Relaxed surfaces of Mn5SiB2 (I4/mcm)

Miller indices refer to the conventional cell with roughly a = 5.6 Å, c = 10.3 Å. A slab's termination, or an adsorbate's site, needn't be the most stable one. Unless it was free, the lattice is the bulk crystal's, which may come from another functional.

A (001) slab with O added as an adsorbate (B16Mn40OSi8, net moment 89.1 μB), relaxed in r2SCAN with the first 34 atoms held:
65
Lattice="5.5845 5.5845 0 -5.5845 5.5845 0 0 0 24.6782" pbc="T T F"
Si 0 0 5.806
Si 0 5.585 5.806
Mn -1.001 1.821 7.019
Mn 1.001 3.763 7.019
Mn -1.821 4.584 7.019
Mn 3.763 4.584 7.019
Mn -3.763 6.585 7.019
Mn 1.821 6.585 7.019
Mn -1.001 7.406 7.019
Mn 1.001 9.348 7.019
Mn 0 0 8.451
B 0.661 2.143 8.457
Mn -2.792 2.792 8.486
Mn 2.792 2.792 8.486
B -0.661 3.441 8.457
B -3.441 4.923 8.457
B 2.143 4.923 8.457
Mn 0 5.585 8.451
B -2.143 6.246 8.457
B 3.441 6.246 8.457
B 0.661 7.728 8.457
B -0.661 9.026 8.457
Mn -0.938 1.834 9.892
Mn 0.938 3.751 9.892
Mn -1.834 4.647 9.892
Mn 3.751 4.647 9.892
Mn -3.751 6.522 9.892
Mn 1.834 6.522 9.892
Mn -0.938 7.419 9.892
Mn 0.938 9.335 9.892
Si 0 0 11.115
Si -2.792 2.792 11.063
Si 2.792 2.792 11.063
Si 0 5.585 11.115
Mn 0.97 1.865 12.269
Mn -0.965 3.737 12.295
Mn -3.719 4.615 12.269
Mn 1.848 4.62 12.295
Mn -1.848 6.549 12.295
Mn 3.719 6.555 12.269
Mn 0.965 7.432 12.295
Mn -0.97 9.304 12.269
Mn 0 0 13.622
B -0.643 2.142 13.695
Mn -2.792 2.792 13.727
Mn 2.792 2.792 13.727
B 0.662 3.442 13.726
B -2.143 4.923 13.726
B 3.442 4.942 13.695
Mn 0 5.585 13.677
B -3.442 6.228 13.695
B 2.143 6.246 13.726
B -0.662 7.727 13.726
B 0.643 9.027 13.695
Mn 0.987 1.739 15.167
Mn -0.944 3.795 15.156
Mn -3.846 4.597 15.167
Mn 1.79 4.641 15.156
Mn -1.79 6.528 15.156
Mn 3.846 6.572 15.167
Mn 0.944 7.374 15.156
Mn -0.987 9.43 15.167
O 0 0 15.704
Si -2.792 2.792 16.315
Si 2.792 2.792 16.315
